Relaxed crystal structures

Pd2S3 (Pmmn), relaxed in r2SCAN+rVV10:
{"group": "Pmmn", "origin": 2, "cell": {"a": 5.72, "b": 5.788, "c": 6.403}, "sites": [["Pd", "4c", 0, 0, 0], ["S", "2a", 0.25, 0.25, 0.2002], ["S", "4e", 0.25, 0.07, 0.7193]]}

Na2PdSe2 (Immm), relaxed in r2SCAN+rVV10:
{"group": "Immm", "cell": {"a": 8.555, "b": 6.957, "c": 3.653}, "sites": [["Pd", "2a", 0, 0, 0], ["Se", "4h", 0, 0.2407, 0.5], ["Na", "4f", 0.2033, 0.5, 0]]}

Cs2PdTe2 (Immm), relaxed in r2SCAN+rVV10:
{"group": "Immm", "cell": {"a": 11.187, "b": 8.326, "c": 4.068}, "sites": [["Pd", "2a", 0, 0, 0], ["Te", "4h", 0, 0.2074, 0.5], ["Cs", "4f", 0.1963, 0.5, 0]]}

Cs2Pd3Te4 (Fmmm), relaxed in r2SCAN+rVV10:
{"group": "Fmmm", "cell": {"a": 6.867, "b": 11.921, "c": 14.437}, "sites": [["Pd", "4b", 0, 0, 0.5], ["Pd", "8e", 0.25, 0.25, 0], ["Te", "16m", 0, 0.3333, 0.1199], ["Cs", "8i", 0, 0, 0.1433]]}

CsPd2Te3 (R-3m), relaxed in r2SCAN:
{"group": "R-3m", "cell": {"a": 7.988, "c": 21.993}, "sites": [["Pd", "3a", 0, 0, 0], ["Pd", "9e", 0.5, 0, 0], ["Te", "18h", 0.1715, 0.8285, 0.0599], ["Cs", "6c", 0, 0, 0.2058]]}

K2PdSb2 (Cmcm), relaxed in r2SCAN+rVV10:
{"group": "Cmcm", "cell": {"a": 5.92, "b": 18.671, "c": 6.131}, "sites": [["Pd", "4c", 0, 1.0015, 0.25], ["Sb", "8f", 0, 0.1191, 0.0015], ["K", "4c", 0, 0.7098, 0.25], ["K", "4c", 0, 0.4481, 0.25]]}

K2PdSb2 (Cmcm), relaxed in r2SCAN:
{"group": "Cmcm", "cell": {"a": 7.098, "b": 14.621, "c": 6.362}, "sites": [["K", "4c", 0, 0.1964, 0.25], ["K", "4c", 0, 0.5936, 0.25], ["Pd", "4a", 0, 0, 0], ["Sb", "8g", 0.1978, 0.889, 0.25]]}

CsNaPdTe2 (Imm2), relaxed in r2SCAN+rVV10:
{"group": "Imm2", "cell": {"a": 4.015, "b": 8.257, "c": 10.336}, "sites": [["Pd", "2a", 0, 0, 0], ["Te", "4d", 0, 0.2886, 0.4991], ["Cs", "2b", 0, 0.5, 0.1867], ["Na", "2b", 0, 0.5, 0.7635]]}

CsCuPd3Se4 (P3m1), relaxed in r2SCAN+rVV10:
{"group": "P3m1", "cell": {"a": 6.482, "c": 7.552}, "sites": [["Pd", "3d", 0.5037, 0.4963, 0], ["Se", "1b", "1/3", "2/3", 0.2097], ["Se", "1b", "1/3", "2/3", 0.7955], ["Se", "1c", "2/3", "1/3", 0.2157], ["Se", "1c", "2/3", "1/3", 0.7888], ["Cu", "1b", "1/3", "2/3", 0.5029], ["Cs", "1a", 0, 0, 0.3127]]}
